Relaxed point defects in CrAl4 (Cm)

Each is one defect in a periodic cell, named by the atoms that it adds and removes. Nearby atoms may have rearranged, and its site needn't be the most stable one. Unless it was free, the lattice is the bulk crystal's, which may come from another functional.

One Cr vacancy (Al72Cr17, net moment 1.9 μB), relaxed in r2SCAN:
89
Lattice="7.7219 8.6651 -0.02 7.7219 -8.6651 -0.02 -8.4963 0 -9.9909" pbc="T T T"
Al -1.836 -6.535 -9.139
Al -4.468 -2.16 -9.079
Al 0.694 -2.153 -9.109
Al -4.468 2.16 -9.079
Al 0.694 2.153 -9.109
Al -1.836 6.535 -9.139
Al 0.663 -7.367 -8.501
Al -1.884 -1.331 -8.488
Al 3.303 -1.322 -8.538
Al -1.884 1.331 -8.488
Al 3.303 1.322 -8.538
Al 0.663 7.367 -8.501
Al 0.387 -4.662 -7.955
Al 0.387 4.662 -7.955
Al -2.18 -4.04 -7.946
Al 2.955 -4.026 -7.934
Al -2.18 4.04 -7.946
Al 2.955 4.026 -7.934
Al -4.619 0 -7.604
Al 0.567 0 -7.61
Al 5.728 0 -7.53
Cr 2.027 -6.306 -6.674
Cr -0.549 -2.342 -6.682
Cr 4.599 -2.337 -6.69
Cr -0.549 2.342 -6.682
Cr 4.599 2.337 -6.69
Cr 2.027 6.306 -6.674
Al -3.197 -2.057 -6.169
Al 1.966 -2.046 -6.183
Al 7.106 -2.035 -6.194
Al 1.966 2.046 -6.183
Al 7.106 2.035 -6.194
Al -3.197 2.057 -6.169
Al -1.558 0 -5.758
Al 8.728 0 -5.78
Al 3.595 0 -5.727
Al 0.802 -4.377 -5.383
Al 5.95 -4.372 -5.397
Al 3.377 -4.278 -5.368
Al 3.377 4.278 -5.368
Al 0.802 4.377 -5.383
Al 5.95 4.372 -5.397
Cr -4.251 0 -5.027
Cr 0.901 0 -5.046
Cr 6.046 0 -5.005
Al 2.336 -6.5 -4.096
Al -0.237 -2.151 -4.091
Al 4.905 -2.146 -4.101
Al 4.905 2.146 -4.101
Al -0.237 2.151 -4.091
Al 2.336 6.5 -4.096
Al 4.917 -7.329 -3.506
Al 7.489 -1.329 -3.498
Al 7.489 1.329 -3.498
Al 4.917 7.329 -3.506
Al 2.299 -1.315 -3.437
Al 2.299 1.315 -3.437
Al 7.17 -4.026 -2.958
Al 7.17 4.026 -2.958
Al 4.592 -4.63 -2.931
Al 2.012 -3.994 -2.92
Al 2.012 3.994 -2.92
Al 4.592 4.63 -2.931
Al -0.348 0 -2.551
Al 4.801 0 -2.59
Al 9.952 0 -2.608
Cr 6.245 -6.285 -1.722
Cr 8.831 -2.356 -1.703
Cr 3.671 -2.34 -1.658
Cr 3.671 2.34 -1.658
Cr 8.831 2.356 -1.703
Cr 6.245 6.285 -1.722
Al 6.198 -2.05 -1.162
Al 11.348 -2.022 -1.187
Al 6.198 2.05 -1.162
Al 11.348 2.022 -1.187
Al 0.997 -1.988 -1.085
Al 0.997 1.988 -1.085
Al 7.845 0 -0.772
Al 13.077 0 -0.777
Al 2.758 0 -0.674
Al 5.05 -4.393 -0.372
Al 10.204 -4.371 -0.4
Al 7.626 -4.291 -0.397
Al 7.626 4.291 -0.397
Al 5.05 4.393 -0.372
Al 10.204 4.371 -0.4
Cr 5.19 0 -0.028
Cr 10.296 0 -0.038

One Al vacancy (Al71Cr18, net moment 0.2 μB), relaxed in r2SCAN:
89
Lattice="7.7219 8.6651 -0.02 7.7219 -8.6651 -0.02 -8.4963 0 -9.9909" pbc="T T T"
Al -4.513 -2.131 -9.111
Al -4.46 2.129 -9.102
Al 0.665 2.16 -9.106
Al 5.762 2.15 -9.14
Al -1.891 6.529 -9.085
Al 0.668 -2.223 -9.028
Al 0.643 -7.179 -8.535
Al -1.918 -1.338 -8.508
Al 3.237 -1.339 -8.488
Al -1.904 1.325 -8.475
Al 3.227 1.322 -8.485
Al 0.662 7.429 -8.45
Al 3.021 -4.056 -7.972
Al -2.028 -4.081 -7.898
Al -2.135 4.048 -7.929
Al 3.045 4.077 -7.937
Al 0.447 4.646 -7.946
Al -4.58 -0.005 -7.586
Al 0.534 0.007 -7.596
Al 5.712 0.018 -7.602
Al 0.587 -4.365 -7.026
Cr 2.069 -6.393 -6.691
Cr 4.578 -2.355 -6.676
Cr -0.62 -2.22 -6.654
Cr 4.596 2.335 -6.688
Cr -0.569 2.371 -6.68
Cr 2.014 6.326 -6.685
Al -3.2 -2.063 -6.189
Al 1.897 -2.068 -6.154
Al 7.084 -2.069 -6.188
Al 1.936 2.072 -6.189
Al -3.19 2.074 -6.148
Al 7.139 2.058 -6.149
Al 3.57 -0.008 -5.774
Al 8.735 -0.02 -5.766
Al -1.573 0.034 -5.749
Al 5.882 -4.378 -5.36
Al 3.171 -4.312 -5.391
Al 3.423 4.273 -5.361
Al 0.793 4.388 -5.354
Al 6.099 4.433 -5.353
Cr -4.249 -0.001 -5.02
Cr 0.899 0.01 -5.029
Cr 6.044 -0.009 -5.046
Al -0.143 -2.233 -4.109
Al 4.901 -2.163 -4.09
Al -0.246 2.146 -4.097
Al 4.961 2.175 -4.112
Al 10.012 2.181 -4.13
Al 2.367 6.51 -4.1
Al 4.893 -7.339 -3.492
Al 7.498 -1.366 -3.508
Al 2.344 -1.311 -3.481
Al 7.494 1.293 -3.482
Al 2.364 1.355 -3.519
Al 4.962 7.319 -3.525
Al 2.009 -3.985 -2.965
Al 7.221 4.002 -2.955
Al 4.576 -4.628 -2.928
Al 7.186 -4.064 -2.904
Al 2.071 4.06 -2.903
Al 4.655 4.637 -2.936
Al -0.351 -0.029 -2.602
Al 4.801 0.008 -2.598
Al 9.95 0.005 -2.609
Cr 6.239 -6.322 -1.7
Cr 8.838 -2.361 -1.661
Cr 3.69 -2.335 -1.682
Cr 8.836 2.349 -1.7
Cr 3.695 2.354 -1.697
Cr 6.26 6.329 -1.663
Al 11.342 -2.068 -1.192
Al 6.192 -2.044 -1.18
Al 6.201 2.049 -1.167
Al 11.339 2.048 -1.181
Al 1.031 2.052 -1.206
Al 1.061 -2.032 -1.125
Al 7.834 -0.003 -0.758
Al 12.975 -0.002 -0.784
Al 2.693 0.02 -0.745
Al 5.073 -4.36 -0.371
Al 7.641 4.297 -0.389
Al 5.062 4.373 -0.377
Al 10.217 4.378 -0.421
Al 10.196 -4.441 -0.315
Al 7.64 -4.305 -0.325
Cr 7.717 -8.64 -0.039
Cr 5.16 0 -0.034
Cr 10.291 -0.014 -0.045
